Relaxed structures from a DFT study of WF6 adsorbed on bare monoclinic ZrO2(-111)

They can include metastable forms and reference structures, such as a clean host or a free molecule. Learned potentials proposed many of the starting structures, and made any amorphous part.

A slab (F6O72WZr36), relaxed in r2SCAN+rVV10 with the first 36 atoms held:
115
Lattice="11.9703 0 0 -4.9808 11.1149 0 0 0 30" pbc="T T F"
O 8.003 3.232 5
O 2.352 6.937 5
O -3.298 10.642 5
O 10.682 0.442 5.446
O 5.032 4.147 5.446
O -0.619 7.852 5.446
O 4.436 0.532 5.537
O -1.214 4.237 5.537
O 5.106 7.942 5.537
O 8.232 0.659 5.926
Zr 9.528 2.347 5.899
O 2.582 4.364 5.926
Zr 3.877 6.052 5.899
O -3.069 8.069 5.926
Zr -1.773 9.757 5.899
O 1.8 2.027 6.142
O 8.12 5.732 6.142
O 2.47 9.437 6.142
Zr 3.832 2.599 6.155
Zr -1.819 6.304 6.155
Zr 4.501 10.009 6.155
Zr 6.307 0.128 6.431
Zr 0.589 0.353 6.428
Zr 0.657 3.833 6.431
Zr 6.909 4.058 6.428
Zr 6.976 7.538 6.431
Zr 1.258 7.763 6.428
O 5.876 2.143 6.948
O 0.226 5.848 6.948
O 6.546 9.553 6.948
O -0.562 2.257 7.149
O 5.758 5.962 7.149
O 0.108 9.667 7.149
O 8.593 3.098 7.498
O 2.943 6.803 7.498
O -2.708 10.508 7.498
O 3.774 2.953 8.14
O -1.889 6.627 8.131
O 4.439 10.356 8.144
O 6.698 0.209 8.518
O 1.037 3.906 8.521
O 7.353 7.626 8.503
O 0.243 0.309 8.736
O 6.563 4.003 8.735
O 0.918 7.715 8.732
Zr 5.539 2.072 9.055
Zr -0.097 5.773 9.062
Zr 6.201 9.478 9.051
O 4.265 0.469 9.222
O 4.917 7.886 9.232
Zr -0.291 2.29 9.328
O -1.384 4.171 9.291
Zr 6.05 5.998 9.284
Zr 0.4 9.695 9.292
Zr 8.611 3.596 9.513
Zr 2.958 7.294 9.536
O -1.572 9.144 9.54
Zr -2.676 10.989 9.472
O 9.719 1.72 9.569
O 4.102 5.427 9.589
Zr -2.856 7.546 9.737
Zr 8.448 0.118 9.771
Zr 2.808 3.864 9.761
O 1.807 1.878 10.055
O 8.1 5.587 10.066
O 2.458 9.286 10.091
O 7.301 1.979 10.315
O 1.662 5.682 10.287
O -4.006 9.394 10.287
O -1.077 6.766 10.604
O 4.569 2.954 10.671
O 5.259 10.391 10.676
O 6.065 6.514 11.297
O 0.4 10.13 11.332
O -0.281 2.575 11.399
O -2.398 11.031 11.61
O 8.935 3.63 11.678
O 3.192 7.304 11.705
O -3.195 7.468 11.83
O 8.113 0.03 11.872
O 2.441 3.713 11.856
Zr 1.553 1.71 12.189
Zr 7.687 2.033 12.402
O -0.045 5.128 12.41
Zr 7.719 5.556 12.367
Zr 2.102 9.191 12.393
Zr -3.624 9.463 12.384
Zr 1.99 5.705 12.489
O 6.561 3.85 12.634
Zr -1.158 6.986 12.597
Zr 4.524 3.292 12.661
Zr 5.195 10.707 12.664
O 0.277 0.172 12.774
O 0.868 7.495 12.782
O 6.424 8.942 12.844
O 5.783 1.509 12.912
Zr -1.292 3.619 12.9
Zr 5.109 7.236 12.899
Zr -0.498 10.916 12.941
O 4.005 5.314 13.17
O 9.581 1.65 13.288
O 3.322 1.692 13.299
O -2.378 5.494 13.314
O -1.753 9.079 13.251
O 3.988 9.149 13.344
O 6.651 6.38 13.795
O 1.026 10.044 13.819
O 0.612 2.703 13.869
F 1.497 5.019 14.461
F -0.855 4.135 14.98
W 0.954 3.277 15.564
F 2.798 3.511 15.709
F 1.613 1.56 15.898
F -0.34 2.509 16.639
F 0.846 4.641 16.815

A slab (F6O72WZr36), relaxed in r2SCAN+rVV10 with the first 36 atoms held:
115
Lattice="11.9703 0 0 -4.9808 11.1149 0 0 0 30" pbc="T T F"
O 8.003 3.232 5
O 2.352 6.937 5
O -3.298 10.642 5
O 10.682 0.442 5.446
O 5.032 4.147 5.446
O -0.619 7.852 5.446
O 4.436 0.532 5.537
O -1.214 4.237 5.537
O 5.106 7.942 5.537
O 8.232 0.659 5.926
Zr 9.528 2.347 5.899
O 2.582 4.364 5.926
Zr 3.877 6.052 5.899
O -3.069 8.069 5.926
Zr -1.773 9.757 5.899
O 1.8 2.027 6.142
O 8.12 5.732 6.142
O 2.47 9.437 6.142
Zr 3.832 2.599 6.155
Zr -1.819 6.304 6.155
Zr 4.501 10.009 6.155
Zr 6.307 0.128 6.431
Zr 0.589 0.353 6.428
Zr 0.657 3.833 6.431
Zr 6.909 4.058 6.428
Zr 6.976 7.538 6.431
Zr 1.258 7.763 6.428
O 5.876 2.143 6.948
O 0.226 5.848 6.948
O 6.546 9.553 6.948
O -0.562 2.257 7.149
O 5.758 5.962 7.149
O 0.108 9.667 7.149
O 8.593 3.098 7.498
O 2.943 6.803 7.498
O -2.708 10.508 7.498
O 3.772 2.959 8.14
O -1.869 6.668 8.137
O 4.445 10.393 8.138
O 6.693 0.215 8.524
O 1.055 3.918 8.512
O 7.366 7.62 8.505
O 0.244 0.308 8.739
O 6.568 4.012 8.736
O 0.915 7.727 8.743
Zr -0.1 5.762 9.047
Zr 6.2 9.482 9.045
Zr 5.527 2.093 9.1
O 4.244 0.455 9.21
O -1.408 4.184 9.173
O 4.917 7.891 9.17
Zr -0.26 2.311 9.28
Zr 6.046 5.997 9.284
Zr 0.382 9.723 9.304
Zr 8.612 3.603 9.515
Zr 2.969 7.307 9.479
Zr -2.689 11.005 9.502
O 9.759 1.736 9.62
O 4.095 5.446 9.604
O -1.562 9.124 9.614
Zr -2.851 7.522 9.749
Zr 8.453 0.167 9.758
Zr 2.858 3.811 9.805
O 1.793 1.881 10.081
O 8.102 5.591 10.07
O 2.452 9.325 10.068
O 7.31 1.981 10.324
O 1.652 5.692 10.289
O -4.022 9.367 10.29
O 4.561 2.921 10.681
O -1.086 6.631 10.673
O 5.216 10.338 10.674
O -0.189 2.922 11.268
O 6.082 6.553 11.293
O 0.436 10.227 11.381
O 3.243 7.393 11.594
O -2.405 10.979 11.632
O 8.928 3.66 11.674
O 8.115 0.076 11.895
O 2.481 3.821 11.918
O -3.19 7.45 11.859
Zr 2.208 9.196 12.229
Zr 1.449 1.863 12.323
Zr 7.798 2.099 12.449
Zr 7.742 5.523 12.36
Zr 2.007 5.824 12.353
Zr -3.66 9.44 12.363
O 6.513 3.799 12.522
O 0.236 0.177 12.555
O 0.885 7.656 12.628
Zr -1.151 7.005 12.65
Zr 5.207 10.729 12.653
Zr 4.475 3.474 12.917
Zr -1.132 3.583 12.895
O 0.122 5.305 12.937
Zr 5.138 7.264 12.907
Zr -0.719 10.901 12.898
O 6.453 8.969 12.982
O 3.372 1.7 13.092
O 9.757 1.667 13.087
O 3.867 5.535 13.241
O 5.907 1.28 13.338
O -2.341 5.462 13.341
O -1.746 9.073 13.269
O 3.994 9.122 13.282
O 0.393 2.683 13.768
O 6.643 6.322 13.78
O 1.241 10.054 13.915
F 7.674 2.079 14.633
F 4.662 3.452 14.808
F 4.431 0.133 15
W 6.486 0.443 15.005
F 3.286 11.019 15.139
F 5.897 1.665 16.245
F 1.296 10.391 16.438
